Relaxed structures from a DFT study of an O vacancy in amorphous Ga-Zn oxide (Ga:Zn = 5:1)

They can include metastable forms and reference structures, such as a clean host or a free molecule. Learned potentials proposed many of the starting structures, and made any amorphous part.

A periodic cell (Ga60O101Zn12, charge +2), relaxed in HSE06:
173
Lattice="12.8299 0 0 0 12.8299 0 0 0 12.8299" pbc="T T T"
Ga 5.413 3.6 0.049
O 10.05 4.69 0.116
Ga 1.159 7.568 0.071
O 9.525 8.452 0.06
O 12.74 9.194 0.061
O 0.033 4.07 0.348
O 12.176 6.645 0.285
Ga 5.508 6.879 0.416
O 3.09 3.225 0.48
O 0.267 11.824 0.511
Ga 11.21 8.209 0.578
Ga 0.167 2.293 0.752
O 4.781 5.189 0.813
O 3.08 0.349 0.931
O 11.358 1.51 0.914
Ga 8.495 4.082 0.89
O 4.193 7.997 0.916
Ga 7.228 1.241 1.073
Ga 2.951 5.007 1.1
O 8.8 2.275 1.236
O 5.595 11.213 1.218
Ga 8.912 11.371 1.185
Ga 11.588 5.069 1.286
O 5.812 2.385 1.369
Ga 11.602 12.543 1.4
Ga 8.407 8.204 1.452
O 2.873 10.225 1.515
O 6.856 7.185 1.606
Ga 3.888 11.743 1.643
Ga 2.941 1.934 1.78
Zn 0.891 9.915 1.775
O 1.537 7.904 1.937
O 7.687 12.58 2.042
O 8.071 9.908 2.142
O 1.17 1.932 2.302
O 10.423 11.392 2.314
O 11.28 8.669 2.378
O 7.842 4.464 2.51
Zn 10.207 2.18 2.587
O 9.128 6.876 2.576
Zn 3.518 8.541 2.621
O 11.084 3.867 2.745
O 2.203 5.13 2.772
Ga 6.691 10.95 2.821
O 12.1 6.091 2.949
Zn 6.236 3.425 3.085
Ga 7.367 6.149 3.148
Ga 1.061 6.585 3.127
O 12.019 0.435 3.211
O 3.731 2.471 3.317
O 0.016 10.445 3.422
Ga 10.614 7.366 3.504
O 4.323 12.348 3.45
Ga 10.995 10.173 3.605
O 5.428 9.803 3.711
O 5.896 5.121 3.917
Ga 0.762 1.04 3.982
O 9.425 1.15 4.124
O 6.344 1.742 4.088
Zn 2.35 3.746 4.164
O 2.779 9.762 4.196
Ga 4.598 1.18 4.288
Ga 11.421 4.738 4.348
O 4.201 7.397 4.384
Ga 7.724 0.643 4.527
O 7.159 11.712 4.512
O 7.267 7.356 4.609
O 10.052 8.865 4.591
Ga 4.211 10.89 4.621
Ga 10.904 0.242 4.672
Ga 1.204 10.73 4.718
O 1.355 7.122 4.828
O 1.734 12.478 4.785
O 1.21 2.477 5.018
O 10.512 6.227 5.007
Ga 5.763 8.468 5.034
Ga 4.686 5.744 5.076
O 10.878 11.36 5.294
O 0.145 4.774 5.47
Ga 2.694 8.316 5.513
O 3.546 4.407 5.617
Ga 8.559 8.371 5.559
O 10.748 3.5 5.698
O 12.151 1.013 5.776
O 3.985 1.434 6.027
O 7.094 9.385 6.038
Ga 12.588 2.981 6.099
O 1.266 9.667 6.196
O 4.204 11.494 6.322
O 7.478 0.454 6.438
O 4.41 8.892 6.386
Ga 7.23 11.336 6.379
Ga 1.095 6.053 6.493
Zn 2.739 12.799 6.551
Ga 4.259 3.103 6.694
Ga 10.891 6.745 6.717
O 6.156 3.289 6.949
O 5.353 6.156 6.87
O 2.555 7.155 6.993
O 9.42 7.771 7.101
Ga 10.522 11.222 7.126
Ga 9.74 4.041 7.184
O 12.583 7.282 7.237
O 8.807 10.715 7.189
Ga 12.561 0.562 7.547
Ga 7.296 1.888 7.531
O 8.347 5.326 7.461
Ga 6.585 5.008 7.615
Ga 0.262 9.035 7.555
Ga 4.612 10.261 7.791
O 1.248 12.406 7.811
O 12.639 2.374 7.88
O 8.991 2.516 7.898
O 10.883 5.313 7.922
Ga 4.179 7.28 7.878
O 1.247 4.857 7.979
O 11.492 9.887 7.99
O 6.368 10.858 8.041
O 10.968 12.734 8.121
Ga 7.768 9.648 8.421
O 3.853 3.401 8.493
Ga 8.939 6.747 8.777
O 4.583 8.727 8.938
O 7.415 7.879 8.965
O 1.29 9.359 9.027
O 3.529 11.342 8.998
Ga 2.681 4.798 9.105
Zn 9.915 1.289 9.195
O 6.42 1.637 9.199
Zn 0.108 3.685 9.155
Ga 1.679 11.162 9.164
O 6.301 4.652 9.438
O 3.531 6.353 9.411
Zn 12.019 6.355 9.411
O 10.51 7.53 9.542
Ga 5.321 3.092 9.613
Ga 10.606 9.32 9.569
O 8.922 10.004 9.81
Zn 2.21 7.791 10.033
O 8.8 12.747 10.048
O 8.912 5.437 10.291
Zn 5.865 8.195 10.299
Ga 7.152 0.525 10.535
O 1.814 3.863 10.538
O 11.921 4.596 10.525
O 0.713 6.615 10.51
Ga 4.109 12.123 10.561
O 3.105 0.804 10.826
O 10.051 2.469 10.788
O 0.969 11.684 10.788
Ga 7.199 5.351 10.936
O 11.11 10.482 10.92
O 5.882 12.088 10.93
Ga 10.193 4.268 11.09
Ga 9.376 11.325 11.138
O 4.62 3.09 11.281
Ga 2.732 2.504 11.508
O 6.203 6.743 11.538
Ga 0.645 5.087 11.631
O 2.252 8.588 11.792
O 5.334 9.412 11.753
Ga 12.646 10.734 11.855
O 3.353 11.285 12.031
O 7.538 1.227 12.125
O 1.169 1.593 12.215
Ga 1.929 12.681 12.19
Ga 6.237 10.861 12.321
Zn 9.699 1.401 12.363
O 7.158 4.206 12.388
O 8.034 10.899 12.387
Ga 3.626 9.445 12.614
O 1.993 5.893 12.693
O 10.108 12.279 12.749

A periodic cell (Ga60O101Zn12, charge +2), relaxed in r2SCAN:
173
Lattice="12.8299 0 0 0 12.8299 0 0 0 12.8299" pbc="T T T"
Ga 5.435 3.62 0.042
O 12.26 6.584 0.094
Ga 1.24 7.551 0.089
O 10.088 4.761 0.308
O 0.079 4.061 0.433
Ga 5.466 6.865 0.38
Ga 11.235 8.115 0.352
O 0.375 11.78 0.405
O 3.06 3.21 0.463
Ga 0.256 2.278 0.783
O 4.759 5.178 0.839
O 4.11 7.956 0.848
O 3.142 0.357 0.896
Ga 11.574 12.496 0.904
O 11.451 1.483 1.001
Ga 8.517 4.067 0.968
Ga 2.911 5.004 1.045
Ga 8.928 11.42 1.052
Ga 7.218 1.268 1.17
O 5.672 11.286 1.157
O 8.844 2.258 1.363
O 5.762 2.381 1.375
Ga 11.631 5.038 1.394
Ga 8.467 8.176 1.367
O 2.914 10.242 1.43
O 6.859 7.22 1.51
Ga 3.951 11.752 1.641
Zn 0.959 9.957 1.688
Ga 3.027 1.927 1.788
O 1.532 7.933 1.902
O 8.152 9.907 2.017
O 10.537 11.474 2.04
O 7.776 12.564 2.011
O 10.903 8.692 2.067
O 1.236 1.881 2.335
O 7.767 4.445 2.532
O 9.112 6.819 2.48
Zn 3.564 8.606 2.575
O 2.154 5.165 2.718
Zn 10.362 2.099 2.752
Ga 6.763 10.988 2.774
O 11.109 3.895 2.861
O 12.064 6.245 2.863
Zn 6.119 3.465 3.102
Ga 7.338 6.16 3.082
Ga 1.051 6.629 3.133
O 3.722 2.54 3.339
O 0.016 10.333 3.312
Ga 10.973 10.228 3.366
Ga 10.579 7.331 3.452
O 5.399 9.853 3.521
O 4.263 12.388 3.452
O 11.859 1.03 3.769
O 5.845 5.197 3.859
Ga 0.798 1.192 4.038
O 6.281 1.78 4.076
O 2.788 9.874 4.105
Zn 2.29 3.826 4.176
Ga 4.545 1.207 4.329
O 4.196 7.438 4.292
O 9.332 1.315 4.387
Ga 11.442 4.687 4.493
O 7.291 7.427 4.479
O 10.129 8.877 4.457
O 7.124 11.797 4.463
Ga 7.648 0.724 4.622
Ga 1.173 10.744 4.64
Ga 4.274 10.908 4.653
O 1.32 7.375 4.755
Ga 5.767 8.513 4.844
O 1.569 12.521 4.835
O 10.789 11.376 4.902
O 10.434 6.185 5.03
Ga 10.786 0.42 5.067
O 0.362 4.928 5.133
Ga 4.671 5.796 5.06
O 1.305 2.482 5.219
Ga 8.544 8.597 5.334
Ga 2.767 8.432 5.451
O 3.562 4.441 5.574
O 7.061 9.556 5.719
O 11.181 3.414 5.928
O 3.929 1.462 6.053
O 4.462 9.09 6.158
O 1.368 9.759 6.189
Ga 1.039 6.269 6.337
O 4.282 11.608 6.334
Ga 7.25 11.343 6.374
O 7.359 0.436 6.506
Ga 0.304 3.449 6.476
Zn 2.689 12.813 6.557
Ga 4.19 3.143 6.719
O 8.44 5.021 6.741
Ga 10.634 11.105 6.723
O 5.456 6.154 6.829
Ga 9.802 6.42 6.792
O 11.193 0.089 6.897
O 2.663 7.187 6.864
O 6.118 3.249 6.982
O 8.912 10.726 7.026
O 9.002 8.027 7.056
Ga 9.878 3.799 7.192
O 12.588 7.264 7.295
Ga 6.761 4.968 7.437
O 1.232 4.786 7.534
Ga 0.347 8.963 7.453
Ga 7.259 1.862 7.615
Ga 4.741 10.199 7.714
O 11.663 10.039 7.822
O 0.229 2.354 7.938
Ga 4.174 7.056 7.915
O 1.252 12.36 7.854
O 8.996 2.421 7.979
O 10.677 5.31 7.985
O 6.544 10.62 8.021
Ga 12.573 0.594 8.088
Ga 8.066 9.447 8.309
O 3.753 3.487 8.488
O 4.7 8.58 8.778
Zn 12.037 6.253 9.031
O 1.256 9.289 9.032
O 3.642 11.215 8.967
Ga 2.257 4.809 9.073
Ga 1.785 11.066 9.076
O 6.353 1.708 9.259
O 6.505 4.662 9.311
O 3.417 6.215 9.367
Zn 9.946 1.511 9.479
Ga 5.269 3.248 9.528
Ga 10.971 9.516 9.453
O 7.683 8.046 9.584
O 9.227 10.079 9.637
O 11.775 0.974 9.713
O 8.761 0.014 9.946
Zn 12.696 2.716 9.884
O 10.866 7.757 9.912
Zn 2.146 7.694 9.977
O 0.847 6.204 10.063
Zn 5.849 8.232 10.292
O 1.672 3.686 10.513
Ga 4.171 12.11 10.492
Ga 7.135 0.611 10.554
O 11.881 4.398 10.606
O 8.962 5.742 10.72
Ga 9.155 7.616 10.656
O 1.151 11.64 10.712
O 3.191 0.811 10.806
O 5.95 12.061 10.847
Ga 7.175 5.331 10.924
O 11.264 10.651 10.88
O 9.613 2.74 10.986
Ga 9.447 11.437 10.96
O 4.632 3.21 11.243
Ga 10.189 4.423 11.281
Ga 2.79 2.514 11.475
O 6.071 6.67 11.48
Ga 0.553 5.061 11.589
O 2.234 8.574 11.703
Ga 0.034 10.646 11.729
O 5.382 9.4 11.771
O 3.438 11.281 11.982
Ga 2.025 12.684 12.139
O 7.504 1.137 12.22
O 1.177 1.568 12.181
O 8.142 10.826 12.249
Ga 6.305 10.88 12.264
Zn 9.58 1.528 12.44
O 7.185 4.2 12.415
O 9.463 8.114 12.523
Ga 3.64 9.447 12.543
O 10.079 12.426 12.546
O 2 5.869 12.555
O 12.759 9.153 12.812

A periodic cell (Ga60O101Zn12, charge +2), relaxed in HSE06:
173
Lattice="12.8299 0 0 0 12.8299 0 0 0 12.8299" pbc="T T T"
Ga 5.436 3.617 0.044
O 12.258 6.587 0.103
Ga 1.234 7.537 0.092
O 10.086 4.759 0.316
O 0.066 4.051 0.433
Ga 5.463 6.857 0.374
Ga 11.241 8.116 0.367
O 0.355 11.783 0.404
O 3.062 3.197 0.463
Ga 0.247 2.27 0.78
O 4.745 5.176 0.817
O 4.126 7.963 0.847
O 3.136 0.338 0.903
Ga 11.561 12.491 0.915
O 11.449 1.473 1.008
Ga 8.514 4.068 0.971
Ga 2.904 4.989 1.041
Ga 8.921 11.418 1.052
Ga 7.221 1.272 1.169
O 5.667 11.288 1.159
O 8.841 2.263 1.366
O 5.782 2.396 1.383
Ga 11.63 5.033 1.4
Ga 8.454 8.179 1.358
O 2.915 10.235 1.429
O 6.861 7.208 1.497
Zn 0.958 9.937 1.69
Ga 3.948 11.741 1.654
Ga 3.006 1.91 1.779
O 1.534 7.916 1.899
O 8.138 9.907 2.002
O 10.528 11.461 2.04
O 7.767 12.561 1.998
O 10.93 8.691 2.079
O 1.224 1.863 2.326
O 7.788 4.46 2.54
O 9.106 6.844 2.478
Zn 3.573 8.606 2.572
O 2.149 5.156 2.71
Zn 10.365 2.107 2.763
Ga 6.76 10.993 2.773
O 11.106 3.904 2.873
O 12.062 6.245 2.864
Zn 6.155 3.467 3.115
Ga 7.339 6.171 3.079
Ga 1.05 6.618 3.133
O 3.709 2.511 3.325
O 0.022 10.346 3.31
Ga 10.575 7.335 3.45
Ga 10.982 10.224 3.367
O 5.398 9.862 3.521
O 4.261 12.382 3.46
O 11.856 1.031 3.78
O 5.851 5.205 3.851
Ga 0.793 1.195 4.037
O 6.276 1.785 4.093
O 2.792 9.878 4.107
Zn 2.321 3.816 4.169
Ga 4.542 1.204 4.326
O 4.209 7.439 4.298
O 9.329 1.298 4.392
O 10.118 8.879 4.449
Ga 11.435 4.7 4.5
O 7.286 7.435 4.475
O 7.12 11.809 4.459
Ga 7.642 0.73 4.635
Ga 1.18 10.749 4.634
O 1.339 7.363 4.748
Ga 4.276 10.903 4.663
Ga 5.769 8.523 4.835
O 1.56 12.526 4.837
O 10.798 11.365 4.904
O 10.42 6.193 5.028
Ga 10.783 0.402 5.061
O 0.346 4.944 5.145
Ga 4.688 5.799 5.062
O 1.29 2.501 5.195
Ga 8.539 8.603 5.329
Ga 2.773 8.433 5.443
O 3.592 4.432 5.565
O 7.064 9.57 5.693
O 11.175 3.437 5.935
O 3.922 1.47 6.045
O 4.464 9.108 6.143
O 1.36 9.751 6.171
Ga 1.049 6.274 6.336
O 4.279 11.609 6.34
Ga 7.26 11.343 6.367
O 7.364 0.435 6.512
Ga 0.305 3.461 6.464
Zn 2.689 12.814 6.558
Ga 4.198 3.14 6.723
O 8.429 5.018 6.748
Ga 10.639 11.099 6.722
O 5.457 6.144 6.836
Ga 9.775 6.419 6.782
O 11.202 0.077 6.886
O 2.678 7.189 6.852
O 6.121 3.242 6.995
O 8.98 8.025 7.049
O 8.918 10.718 7.009
Ga 9.873 3.809 7.194
O 12.614 7.271 7.3
Ga 6.755 4.959 7.448
O 1.248 4.786 7.526
Ga 0.355 8.972 7.451
Ga 7.265 1.859 7.623
Ga 4.747 10.201 7.71
O 11.663 10.031 7.82
O 0.233 2.356 7.915
Ga 4.176 7.057 7.912
O 1.253 12.363 7.866
O 8.997 2.429 7.978
O 10.658 5.328 7.981
O 6.553 10.612 8.003
Ga 12.574 0.599 8.073
Ga 8.074 9.453 8.308
O 3.765 3.489 8.489
O 4.729 8.575 8.758
Zn 12.031 6.273 9.02
O 1.268 9.297 9.021
O 3.645 11.209 8.973
Ga 2.256 4.81 9.072
Ga 1.789 11.072 9.086
O 6.359 1.71 9.264
O 6.508 4.657 9.321
O 3.405 6.221 9.354
Zn 9.938 1.514 9.487
Ga 5.271 3.243 9.534
Ga 10.964 9.531 9.453
O 7.708 8.071 9.604
O 9.235 10.117 9.612
O 11.775 0.991 9.687
Zn 12.7 2.724 9.859
O 10.86 7.776 9.913
O 8.755 0.024 9.966
Zn 2.129 7.688 9.981
O 0.841 6.187 10.06
Zn 5.863 8.241 10.292
O 1.679 3.68 10.509
Ga 4.167 12.1 10.499
Ga 7.127 0.612 10.562
O 11.879 4.389 10.614
O 8.964 5.74 10.738
Ga 9.166 7.608 10.669
O 1.153 11.627 10.725
O 3.191 0.801 10.815
Ga 7.177 5.331 10.93
O 11.257 10.655 10.883
O 5.942 12.069 10.86
O 9.621 2.741 10.998
Ga 9.438 11.44 10.964
O 4.636 3.195 11.248
Ga 10.193 4.42 11.294
Ga 2.79 2.505 11.476
O 6.077 6.671 11.478
Ga 0.552 5.046 11.585
O 2.239 8.549 11.714
Ga 0.018 10.656 11.74
O 5.375 9.41 11.765
O 3.43 11.272 11.981
Ga 2.026 12.678 12.142
O 7.493 1.148 12.221
O 1.187 1.562 12.193
O 8.134 10.831 12.247
Ga 6.298 10.882 12.27
Zn 9.571 1.523 12.447
O 7.182 4.208 12.423
O 9.472 8.117 12.532
Ga 3.637 9.44 12.542
O 1.983 5.853 12.562
O 10.071 12.419 12.555
O 12.76 9.153 12.808

A periodic cell (Ga60O101Zn12, charge +2), relaxed in r2SCAN:
173
Lattice="12.8299 0 0 0 12.8299 0 0 0 12.8299" pbc="T T T"
Ga 5.419 3.578 0.047
O 12.254 6.559 0.055
Ga 1.236 7.526 0.063
O 10.053 4.749 0.325
Ga 11.233 8.094 0.332
O 0.037 4.035 0.406
Ga 5.455 6.827 0.385
O 0.37 11.761 0.36
O 3.038 3.172 0.47
Ga 0.202 2.256 0.75
O 4.745 5.142 0.832
O 3.08 0.326 0.926
O 4.112 7.931 0.872
Ga 11.556 12.454 0.863
O 11.419 1.439 0.994
Ga 8.482 4.043 0.98
Ga 8.915 11.378 1.029
Ga 2.908 4.969 1.058
Ga 7.185 1.221 1.162
O 5.644 11.234 1.183
O 8.805 2.228 1.349
O 5.741 2.353 1.403
Ga 11.605 5.011 1.385
Ga 8.449 8.117 1.352
O 6.854 7.154 1.517
O 2.915 10.202 1.471
Ga 3.926 11.732 1.649
Zn 0.948 9.898 1.69
Ga 2.98 1.905 1.804
O 1.522 7.911 1.873
O 8.147 9.854 1.972
O 10.535 11.424 2.011
O 7.76 12.516 1.985
O 10.962 8.659 2.065
O 1.17 1.919 2.326
O 9.115 6.79 2.486
O 7.788 4.405 2.579
Zn 3.684 8.623 2.616
Zn 10.284 2.07 2.744
O 2.149 5.119 2.726
O 11.086 3.852 2.846
O 12.079 6.193 2.824
Ga 6.778 10.914 2.772
Zn 6.165 3.403 3.145
Ga 7.328 6.122 3.108
Ga 1.06 6.603 3.087
O 0.022 10.328 3.311
O 3.605 2.469 3.402
Ga 10.597 7.322 3.424
Ga 10.965 10.207 3.372
O 4.252 12.359 3.467
O 5.426 9.746 3.566
O 11.762 1.046 3.782
O 5.791 5.151 3.826
Ga 0.697 1.185 3.967
O 6.225 1.715 4.116
Zn 2.207 3.784 4.233
O 2.85 9.905 4.208
O 4.153 7.409 4.343
Ga 4.488 1.167 4.375
O 9.254 1.281 4.374
O 10.072 8.857 4.426
O 7.176 11.677 4.449
Ga 11.451 4.649 4.457
O 7.263 7.383 4.492
Ga 1.185 10.754 4.633
Ga 7.595 0.628 4.653
O 1.295 7.323 4.732
Ga 4.38 10.915 4.655
O 1.517 12.544 4.763
O 10.776 11.352 4.908
Ga 4.634 5.734 5.047
O 10.587 6.218 5.019
Ga 5.735 8.437 4.971
Ga 10.697 0.393 5.073
O 0.409 4.804 5.09
O 1.235 2.308 5.357
Ga 8.529 8.489 5.396
Ga 2.708 8.409 5.483
O 3.496 4.405 5.6
O 7.027 9.394 5.921
O 11.132 3.471 5.957
O 3.846 1.409 6.107
O 1.302 9.742 6.166
Ga 0.985 6.214 6.297
O 4.974 11.432 6.279
O 4.385 8.888 6.353
Ga 6.974 11.296 6.432
O 7.311 0.411 6.52
Zn 2.082 0.639 6.479
Ga 0.183 3.415 6.533
O 8.328 5.041 6.639
Ga 4.165 3.115 6.744
Ga 10.494 11.081 6.72
O 5.373 6.136 6.814
Ga 10.504 6.767 6.813
O 11.057 0.08 6.913
O 2.461 7.217 6.949
O 6.044 3.237 7.001
Ga 9.727 3.972 7.131
O 12.389 7.282 7.117
O 9.241 8.065 7.062
O 8.776 10.773 7.053
Ga 6.734 4.979 7.421
Ga 0.265 8.961 7.417
Ga 7.235 1.867 7.59
O 1.094 4.781 7.564
O 11.588 10.033 7.799
Ga 4.766 10.114 7.811
O 1.099 12.386 7.805
O 8.95 2.499 7.947
Ga 4.103 7.106 7.859
O 0.259 2.268 7.962
O 10.691 5.35 7.979
Ga 12.394 0.563 8.136
O 6.526 10.538 8.227
Ga 8.065 9.446 8.31
O 3.681 3.437 8.506
O 4.553 8.547 8.921
O 3.587 11.229 8.89
O 1.174 9.286 8.991
Ga 1.73 11.079 8.98
Ga 2.217 4.79 9.058
O 6.328 1.701 9.248
Zn 11.947 6.091 9.248
O 6.458 4.655 9.31
O 3.384 6.178 9.306
Zn 9.829 1.575 9.444
Ga 5.237 3.235 9.517
O 7.67 8.001 9.548
Ga 10.967 9.497 9.459
O 9.22 10.028 9.671
O 11.654 1.012 9.751
O 8.721 0.013 9.939
Zn 12.69 2.679 9.918
Zn 2.177 7.694 9.939
O 10.861 7.731 9.919
O 0.838 6.205 10.082
Zn 5.856 8.212 10.299
Ga 7.079 0.583 10.537
O 1.632 3.668 10.515
Ga 4.109 12.062 10.466
O 11.844 4.408 10.607
Ga 9.13 7.602 10.634
O 8.94 5.725 10.726
O 1.143 11.626 10.653
O 3.16 0.781 10.815
Ga 7.15 5.305 10.915
O 11.268 10.658 10.857
Ga 9.42 11.431 10.936
O 5.88 12.056 10.869
O 9.561 2.741 11.005
O 4.607 3.184 11.244
Ga 10.148 4.41 11.307
Ga 2.772 2.492 11.47
O 6.072 6.655 11.492
Ga 0.548 5.048 11.61
O 2.241 8.542 11.686
Ga 0.049 10.615 11.685
O 5.367 9.38 11.785
O 3.392 11.248 11.984
Ga 1.989 12.66 12.13
O 7.45 1.12 12.206
O 1.141 1.552 12.162
O 8.11 10.819 12.225
Ga 6.275 10.868 12.267
Zn 9.526 1.488 12.419
O 7.16 4.184 12.426
O 9.456 8.087 12.518
O 10.053 12.399 12.525
O 1.999 5.836 12.568
Ga 3.632 9.413 12.555
O 12.758 9.133 12.781

A periodic cell (Ga60O101Zn12, charge +2), relaxed in HSE06:
173
Lattice="12.8299 0 0 0 12.8299 0 0 0 12.8299" pbc="T T T"
Ga 5.418 3.574 0.046
O 12.252 6.562 0.053
Ga 1.229 7.511 0.061
O 10.049 4.749 0.334
Ga 11.241 8.095 0.342
O 0.018 4.024 0.401
Ga 5.456 6.819 0.382
O 0.353 11.771 0.354
O 3.04 3.161 0.47
Ga 0.193 2.246 0.747
O 4.734 5.138 0.811
O 3.072 0.31 0.935
O 4.128 7.933 0.873
Ga 11.545 12.449 0.87
O 11.417 1.429 0.999
Ga 8.475 4.043 0.981
Ga 8.909 11.376 1.028
Ga 2.904 4.956 1.053
Ga 7.188 1.226 1.16
O 5.638 11.238 1.186
Ga 8.441 8.119 1.348
O 8.802 2.233 1.35
O 5.759 2.366 1.405
Ga 11.603 5.003 1.391
O 6.857 7.146 1.509
O 2.921 10.192 1.474
Zn 0.953 9.863 1.701
Ga 3.922 11.724 1.659
Ga 2.958 1.892 1.797
O 1.513 7.89 1.862
O 8.134 9.855 1.961
O 10.528 11.412 2.009
O 7.754 12.515 1.971
O 10.982 8.656 2.072
O 1.156 1.907 2.32
O 9.11 6.807 2.486
O 7.797 4.42 2.58
Zn 3.733 8.635 2.618
O 2.145 5.111 2.717
Zn 10.284 2.075 2.754
O 12.078 6.19 2.82
Ga 6.777 10.921 2.768
O 11.083 3.858 2.857
Ga 7.328 6.131 3.108
Ga 1.061 6.593 3.084
Zn 6.185 3.408 3.153
O 0.027 10.336 3.311
O 3.592 2.446 3.389
Ga 10.595 7.325 3.42
Ga 10.972 10.204 3.371
O 4.249 12.354 3.476
O 5.427 9.749 3.564
O 11.756 1.046 3.794
O 5.797 5.159 3.822
Ga 0.688 1.189 3.966
O 6.218 1.721 4.128
Zn 2.224 3.781 4.231
O 2.857 9.916 4.217
O 4.169 7.411 4.349
Ga 4.482 1.167 4.369
O 9.248 1.262 4.377
O 10.062 8.858 4.413
O 7.157 11.691 4.442
Ga 11.452 4.661 4.461
O 7.261 7.386 4.495
Ga 1.192 10.757 4.629
Ga 7.584 0.633 4.664
O 1.315 7.313 4.723
Ga 4.39 10.913 4.665
O 1.498 12.548 4.766
O 10.775 11.341 4.909
Ga 4.649 5.737 5.049
O 10.592 6.229 5.014
Ga 5.74 8.444 4.972
Ga 10.69 0.374 5.066
O 0.405 4.816 5.093
O 1.228 2.32 5.34
Ga 8.53 8.491 5.393
Ga 2.715 8.411 5.475
O 3.522 4.396 5.59
O 7.033 9.407 5.9
O 11.133 3.497 5.964
O 3.84 1.417 6.098
O 1.292 9.732 6.148
Ga 0.992 6.221 6.294
O 4.387 8.909 6.336
O 4.984 11.434 6.285
Ga 6.976 11.297 6.431
O 7.314 0.414 6.526
Zn 2.078 0.642 6.473
Ga 0.186 3.426 6.521
O 8.315 5.032 6.647
Ga 4.17 3.113 6.746
Ga 10.496 11.075 6.72
O 5.372 6.129 6.819
Ga 10.518 6.782 6.805
O 11.066 0.067 6.901
O 2.478 7.215 6.933
O 6.044 3.232 7.016
O 8.778 10.772 7.043
Ga 9.724 3.985 7.134
O 12.398 7.291 7.104
O 9.244 8.066 7.052
Ga 6.728 4.972 7.43
Ga 0.266 8.969 7.41
Ga 7.241 1.868 7.598
O 1.105 4.783 7.554
O 11.585 10.026 7.798
Ga 4.775 10.111 7.806
O 1.101 12.389 7.816
O 0.259 2.268 7.938
O 8.951 2.508 7.946
Ga 4.103 7.098 7.86
O 10.684 5.37 7.973
Ga 12.394 0.567 8.121
O 6.534 10.53 8.216
Ga 8.076 9.46 8.315
O 3.689 3.442 8.505
O 4.585 8.534 8.898
O 3.589 11.215 8.901
O 1.18 9.29 8.975
Ga 1.733 11.081 8.988
Ga 2.211 4.79 9.057
O 6.334 1.705 9.253
O 6.457 4.652 9.318
Zn 11.929 6.097 9.264
O 3.368 6.182 9.298
Zn 9.822 1.58 9.452
Ga 5.237 3.231 9.52
Ga 10.963 9.509 9.461
O 7.695 8.028 9.568
O 11.656 1.029 9.724
O 9.231 10.064 9.655
Zn 12.692 2.69 9.891
Zn 2.158 7.689 9.942
O 10.856 7.748 9.925
O 8.716 0.024 9.962
O 0.832 6.189 10.082
Zn 5.869 8.22 10.302
Ga 7.07 0.582 10.544
O 1.633 3.659 10.511
Ga 4.102 12.051 10.476
O 11.835 4.411 10.608
Ga 9.138 7.594 10.649
O 8.941 5.724 10.741
O 1.149 11.61 10.663
O 3.158 0.771 10.825
Ga 7.151 5.304 10.919
O 11.265 10.661 10.86
Ga 9.414 11.436 10.941
O 5.871 12.061 10.878
O 9.572 2.742 11.018
O 4.607 3.17 11.246
Ga 10.148 4.407 11.322
Ga 2.77 2.482 11.471
O 6.081 6.656 11.494
Ga 0.544 5.035 11.608
O 2.248 8.517 11.696
Ga 0.036 10.625 11.696
O 5.361 9.388 11.783
O 3.387 11.24 11.991
Ga 1.988 12.653 12.135
O 7.438 1.129 12.207
O 1.151 1.546 12.174
O 8.102 10.826 12.225
Ga 6.268 10.871 12.272
Zn 9.516 1.482 12.424
O 7.158 4.187 12.429
O 9.464 8.088 12.527
O 10.046 12.392 12.533
O 1.983 5.817 12.574
Ga 3.629 9.405 12.557
O 12.759 9.135 12.778
